Relaxed point defects in Nb5Si3 (P63/mcm)

Each is one defect in a periodic cell, named by the atoms that it adds and removes. Nearby atoms may have rearranged, and its site needn't be the most stable one. Unless it was free, the lattice is the bulk crystal's, which may come from another functional.

Ni in place of one Si atom (Nb60NiSi35), relaxed in PBEsol:
96
Lattice="0 0 -10.4421 0 -13.006 0 -11.2635 6.503 0" pbc="T T T"
Nb -7.505 -4.327 -10.429
Nb -3.755 -2.163 -10.44
Nb -3.755 2.165 -10.44
Nb -7.505 4.329 -10.43
Nb -1.883 -6.503 -9.164
Nb -0.936 -11.364 -9.134
Si -2.298 -9.051 -9.149
Nb -4.733 -8.122 -9.117
Nb -9.378 -6.502 -9.142
Ni -6.781 -6.502 -9.099
Nb -4.732 -4.884 -9.114
Si -2.299 -3.955 -9.15
Si -9.779 -3.943 -9.141
Si -6.033 -2.547 -9.144
Nb -8.447 -1.613 -9.136
Nb -0.937 -1.641 -9.137
Si -10.467 0.001 -9.125
Nb -5.625 0 -9.143
Si -2.949 0.001 -9.12
Nb -8.447 1.614 -9.134
Si -6.034 2.548 -9.144
Si -9.779 3.944 -9.142
Nb -3.754 -10.828 -7.829
Nb -0.004 -8.677 -7.84
Nb -7.494 -4.315 -7.834
Nb -0.005 -4.326 -7.841
Nb -3.754 -2.175 -7.829
Nb -7.494 4.317 -7.835
Si -8.289 -6.501 -6.58
Nb -5.612 -6.501 -6.564
Si -0.79 -6.501 -6.564
Nb -1.857 0.002 -6.559
Si -1.473 -10.444 -6.517
Si -5.23 -9.057 -6.506
Nb -2.819 -8.122 -6.52
Nb -10.323 -4.884 -6.496
Nb -2.818 -4.88 -6.515
Si -5.23 -3.945 -6.506
Si -8.982 -2.561 -6.531
Si -1.472 -2.558 -6.518
Nb -6.568 -1.618 -6.547
Nb -9.372 0.002 -6.479
Si -4.543 0.002 -6.535
Nb -6.567 1.623 -6.542
Si -8.982 2.564 -6.531
Nb -10.322 4.886 -6.503
Nb -7.502 -8.663 -5.218
Nb -7.502 -4.339 -5.217
Nb -11.254 -2.16 -5.228
Nb -3.747 -2.155 -5.219
Nb -11.254 2.164 -5.229
Nb -3.747 2.159 -5.218
Nb -1.885 -6.501 -3.989
Nb -0.918 -11.384 -3.9
Si -2.264 -9.07 -3.93
Nb -4.668 -8.133 -3.871
Nb -9.335 -6.501 -3.944
Si -6.667 -6.501 -3.889
Nb -4.67 -4.865 -3.874
Si -9.772 -3.942 -3.919
Si -2.263 -3.931 -3.931
Si -6.032 -2.552 -3.923
Nb -8.448 -1.626 -3.905
Nb -0.918 -1.617 -3.899
Si -10.465 0.002 -3.904
Nb -5.624 0.003 -3.932
Si -2.939 0.002 -3.904
Nb -8.448 1.631 -3.907
Si -6.031 2.558 -3.922
Si -9.773 3.946 -3.921
Nb -3.751 -10.836 -2.61
Nb -7.502 -8.673 -2.605
Nb -7.502 -4.329 -2.604
Nb -11.26 -2.17 -2.613
Nb -3.752 -2.166 -2.611
Nb -11.26 2.174 -2.614
Nb -2.834 -8.12 -1.356
Nb -2.836 -4.886 -1.362
Si -1.48 -10.44 -1.3
Si -5.239 -9.062 -1.287
Si -8.305 -6.502 -1.284
Si -0.806 -6.502 -1.325
Nb -10.335 -4.882 -1.346
Si -5.239 -3.942 -1.286
Si -8.987 -2.561 -1.292
Si -1.481 -2.564 -1.301
Nb -6.574 -1.616 -1.3
Nb -9.387 0.001 -1.32
Si -4.547 0.001 -1.318
Nb -6.574 1.618 -1.306
Si -8.987 2.563 -1.292
Nb -10.335 4.884 -1.345
Nb -5.622 -6.502 -1.165
Nb -1.857 0.001 -1.24
Nb -0.007 -8.662 -0.002
Nb -0.008 -4.342 -0.002
